Relaxed surfaces of ScHfOs2 (Fm-3m)

Miller indices refer to the conventional cell with roughly a = 6.4 Å. A slab's termination, or an adsorbate's site, needn't be the most stable one. Unless it was free, the lattice is the bulk crystal's, which may come from another functional.

A (110) slab with Hf2Sc4 beyond the crystal's formula (Hf10Os16Sc12), relaxed in r2SCAN:
38
Lattice="6.4395 0 0 0 9.1069 0 0 0 28.6603" pbc="T T F"
Sc 0 0 7.776
Sc 3.22 2.087 9.673
Sc 3.22 7.02 9.673
Os 1.536 0 9.827
Os 4.904 0 9.827
Hf 0 2.22 9.952
Hf 0 6.887 9.952
Os 1.636 2.279 12.004
Os 4.803 2.279 12.004
Sc 0 4.553 12.036
Hf 3.22 4.553 11.995
Os 1.636 6.828 12.004
Os 4.803 6.828 12.004
Sc 0 0 12.141
Hf 3.22 0 12.097
Os 1.62 4.553 14.243
Os 4.819 4.553 14.243
Hf 0 2.277 14.33
Sc 3.22 2.277 14.33
Hf 0 6.83 14.33
Sc 3.22 6.83 14.33
Os 1.62 0 14.417
Os 4.819 0 14.417
Sc 0 4.553 16.519
Sc 0 0 16.624
Hf 3.22 4.553 16.563
Hf 3.22 0 16.665
Os 1.636 2.275 16.656
Os 4.803 2.275 16.656
Os 1.636 6.832 16.656
Os 4.803 6.832 16.656
Hf 0 2.334 18.709
Hf 0 6.773 18.709
Os 1.536 4.553 18.833
Os 4.904 4.553 18.833
Sc 3.22 2.467 18.987
Sc 3.22 6.64 18.987
Sc 0 4.553 20.884

A (110) slab with Sc2 beyond the crystal's formula (Hf6Os12Sc8), relaxed in r2SCAN:
26
Lattice="4.5534 0 0 0 6.4395 0 0 0 30.937" pbc="T T F"
Sc 0 0 7.823
Sc 2.277 3.22 9.53
Os 0 1.589 9.797
Os 0 4.85 9.797
Hf 2.277 0 9.931
Hf 0 3.22 12.018
Sc 0 0 12.097
Os 2.277 1.631 12.05
Os 2.277 4.809 12.05
Hf 2.277 0 14.345
Os 0 1.622 14.326
Sc 2.277 3.22 14.325
Os 0 4.817 14.326
Sc 0 0 16.612
Os 2.277 1.597 16.611
Hf 0 3.22 16.592
Os 2.277 4.842 16.611
Sc 2.277 3.22 18.84
Hf 2.277 0 18.919
Os 0 1.589 18.887
Os 0 4.851 18.887
Hf 0 3.22 21.006
Os 2.277 1.63 21.14
Os 2.277 4.809 21.14
Sc 0 0 21.407
Sc 2.277 3.22 23.114

A (110) slab with HfSc5 beyond the crystal's formula (Hf10Os18Sc14), relaxed in r2SCAN:
42
Lattice="7.8868 0 0 2.6289 7.4357 0 0 0 28.6603" pbc="T T F"
Sc 2.839 2.008 7.776
Sc 10.346 7.316 7.763
Os 1.313 0.928 9.624
Sc 9.143 3.828 9.762
Sc 6.657 7.344 9.762
Hf 6.485 1.865 9.862
Os 3.878 2.742 9.859
Hf 3.92 5.493 9.862
Os 9.302 6.577 9.878
Os 5.251 0.926 12.021
Os 7.888 2.796 12.001
Sc 5.282 3.735 12.044
Os 2.623 4.642 12.021
Os 5.265 6.505 12.001
Sc 0.021 0.015 12.085
Hf 2.611 1.846 12.058
Hf 7.877 5.57 12.067
Sc 3.944 0 14.33
Hf 6.572 1.859 14.33
Os 3.939 2.785 14.301
Sc 1.314 3.718 14.33
Os 6.573 4.648 14.326
Hf 3.943 5.577 14.33
Os 9.201 6.506 14.334
Os 1.319 0.933 14.359
Hf 2.647 1.871 16.602
Os 7.894 2.792 16.639
Sc 5.237 3.703 16.576
Hf 7.896 5.584 16.593
Os 5.264 6.512 16.639
Sc 10.491 7.419 16.617
Os 5.256 0.922 16.66
Os 2.622 4.648 16.66
Os 1.38 0.976 18.801
Hf 6.659 1.853 18.798
Os 6.472 4.576 18.783
Hf 3.967 5.661 18.798
Sc 9.116 3.809 18.898
Sc 6.63 7.325 18.898
Os 3.945 2.79 19.036
Sc 2.419 1.71 20.884
Sc 5.428 3.838 20.897

A (110) slab with Sc4 beyond the crystal's formula (Hf8Os16Sc12), relaxed in r2SCAN:
36
Lattice="4.5534 0 0 0 12.879 0 0 0 28.6603" pbc="T T F"
Sc 0 0 7.9
Sc 2.277 3.204 9.809
Sc 2.277 9.676 9.809
Os 0 1.579 9.897
Os 0 11.3 9.897
Hf 2.277 0 9.979
Sc 0 6.44 11.88
Sc 0 0 12.133
Os 2.277 1.654 12.074
Hf 0 3.271 12.081
Os 2.277 4.842 12.055
Os 2.277 8.037 12.055
Hf 0 9.608 12.081
Os 2.277 11.225 12.074
Hf 2.277 0 14.33
Os 0 1.652 14.33
Sc 2.277 3.26 14.33
Os 0 4.875 14.33
Hf 2.277 6.44 14.33
Os 0 8.004 14.33
Sc 2.277 9.619 14.33
Os 0 11.227 14.33
Sc 0 0 16.528
Os 2.277 1.654 16.586
Hf 0 3.271 16.579
Os 2.277 4.842 16.605
Os 2.277 8.037 16.605
Hf 0 9.608 16.579
Os 2.277 11.225 16.586
Sc 0 6.44 16.78
Hf 2.277 0 18.682
Os 0 1.579 18.763
Os 0 11.3 18.763
Sc 2.277 3.204 18.851
Sc 2.277 9.676 18.851
Sc 0 0 20.761

A (110) slab with HfSc3 beyond the crystal's formula (Hf10Os18Sc12), relaxed in r2SCAN:
40
Lattice="4.5534 0 0 0 12.879 0 0 0 26.3836" pbc="T T F"
Sc 0 0.11 7.616
Hf 0 9.838 7.66
Os 2.277 11.332 7.67
Sc 0 6.155 7.77
Sc 2.277 3.243 9.539
Os 0 8.031 9.686
Hf 2.277 0.02 9.832
Os 0 1.591 9.789
Os 0 4.855 9.817
Sc 2.277 9.636 9.76
Os 0 11.281 9.791
Hf 2.277 6.445 9.895
Os 2.277 1.637 12.039
Hf 0 3.219 11.995
Os 2.277 4.819 12.025
Os 2.277 11.266 12.044
Sc 0 0.014 12.07
Sc 0 6.437 12.11
Os 2.277 8.042 12.064
Hf 0 9.652 12.075
Hf 2.277 0.007 14.308
Os 0 1.617 14.32
Sc 2.277 3.222 14.274
Os 0 8.023 14.345
Sc 2.277 9.645 14.314
Os 0 11.272 14.339
Os 0 4.84 14.359
Hf 2.277 6.44 14.388
Hf 0 3.214 16.489
Sc 0 0.024 16.623
Os 2.277 4.805 16.567
Os 2.277 8.068 16.595
Hf 0 9.639 16.551
Os 2.277 11.257 16.593
Os 2.277 1.629 16.697
Sc 0 6.416 16.844
Sc 2.277 3.505 18.614
Os 0 11.206 18.714
Hf 2.277 12.701 18.724
Sc 2.277 9.549 18.768

A (110) slab with Hf2Sc2 beyond the crystal's formula (Hf10Os16Sc10), relaxed in r2SCAN:
36
Lattice="6.4395 0 0 0 9.1069 0 0 0 24.1069" pbc="T T F"
Sc 0 0.037 7.519
Sc 0 4.517 7.519
Hf 3.22 0.348 7.587
Os 1.45 2.277 7.615
Os 4.99 2.277 7.615
Hf 3.22 4.206 7.587
Sc 3.22 6.83 9.603
Os 1.62 0.005 9.73
Os 4.82 0.005 9.73
Os 1.62 4.548 9.73
Os 4.82 4.548 9.73
Hf 0 6.83 9.757
Hf 0 2.277 9.89
Sc 3.22 2.277 9.925
Os 1.616 6.83 11.929
Os 4.824 6.83 11.929
Sc 0 0 12.053
Hf 3.22 0 12.053
Sc 0 4.553 12.053
Hf 3.22 4.553 12.053
Os 1.616 2.277 12.178
Os 4.824 2.277 12.178
Hf 0 6.83 14.217
Sc 3.22 6.83 14.182
Hf 0 2.277 14.349
Os 1.62 4.559 14.377
Os 4.82 4.559 14.377
Os 1.62 9.102 14.377
Os 4.82 9.102 14.377
Sc 3.22 2.277 14.504
Hf 3.22 4.901 16.52
Os 1.45 6.83 16.492
Os 4.99 6.83 16.492
Hf 3.22 8.759 16.52
Sc 0 4.59 16.587
Sc 0 9.07 16.587

A (110) slab with Sc6 beyond the crystal's formula (Hf8Os16Sc14), relaxed in r2SCAN:
38
Lattice="4.5534 0 0 0 12.879 0 0 0 30.937" pbc="T T F"
Sc 0 1.386 9.814
Sc 2.277 3.825 9.945
Sc 2.277 9.632 10.085
Os 2.277 1.681 11.694
Sc 0 6.498 11.79
Hf 0 3.277 12.107
Os 2.277 4.873 12.112
Os 2.277 8.114 12.08
Os 2.277 11.253 12.079
Sc 0 12.777 12.145
Hf 0 9.653 12.21
Hf 2.277 0.001 14.341
Os 0 1.602 14.299
Sc 2.277 3.197 14.305
Os 0 4.84 14.292
Hf 2.277 6.458 14.27
Os 0 8.039 14.322
Sc 2.277 9.66 14.398
Os 0 11.282 14.384
Sc 0 6.439 16.539
Sc 0 0.023 16.632
Os 2.277 1.617 16.638
Hf 0 3.219 16.596
Os 2.277 4.817 16.553
Os 2.277 8.06 16.615
Os 2.277 11.259 16.645
Hf 0 9.641 16.667
Hf 2.277 6.446 18.727
Sc 2.277 3.322 18.792
Os 0 11.226 18.825
Hf 2.277 12.822 18.83
Os 0 4.846 18.858
Os 0 7.985 18.857
Sc 2.277 9.601 19.147
Os 0 1.538 19.243
Sc 0 6.467 20.852
Sc 0 12.274 20.992
Sc 2.277 1.833 21.123
